Relaxed structures: Fm-3m NdTe(100) on P4/nmm BaHBr(001)

1 cell of NdTe(100) on 1 of BaHBr(001), with [01-1] along [100]; the film is strained by +0.8% and +0.8% in the plane and +0.0% along its normal. The learned potential PET-MAD placed the film on the substrate, for up to three pairs of terminations. DFT then relaxed up to 6 Å on each side of the interface, with the rest of the substrate held and the rest of the film rigid, and the same atoms of each slab alone.

The interface (6 Ba, 6 Br, 6 H, 4 Nd and 4 Te atoms), relaxed in r2SCAN+rVV10:
26
Lattice="4.5178 0 0 0 4.5178 0 0 0 46.08" pbc="T T F"
Br 2.258 0.002 6.828
Ba 0 2.261 8.001
H 0 0 9.412
H 2.254 2.257 9.413
Ba 2.254 0.003 10.83
Br 0 2.259 11.916
Br 2.259 0 14.206
Ba 0 2.259 15.303
H 0 0 16.73
H 2.259 2.259 16.73
Ba 2.259 0 18.158
Br 0 2.259 19.255
Br 2.259 0 21.545
Ba 0 2.258 22.627
H 2.258 2.258 24.062
H 0 4.515 24.062
Ba 2.258 4.516 25.487
Br 4.517 2.256 26.504
Te 2.257 4.515 29.179
Nd 4.516 2.255 29.607
Nd 2.254 4.512 32.404
Te 4.513 2.253 32.655
Te 2.253 4.509 35.61
Nd 4.511 2.25 35.779
Nd 2.257 4.511 38.697
Te 4.516 2.251 39.132

The strained slab of Fm-3m NdTe(100) alone (4 Nd and 4 Te atoms), relaxed in r2SCAN+rVV10:
8
Lattice="4.5178 0 0 0 4.5178 0 0 0 24" pbc="T T F"
Te 2.249 4.508 7.061
Nd 4.508 2.249 7.582
Nd 2.248 4.506 10.313
Te 4.507 2.247 10.588
Te 2.249 4.508 13.542
Nd 4.506 2.249 13.711
Nd 2.253 4.511 16.629
Te 4.512 2.25 17.064
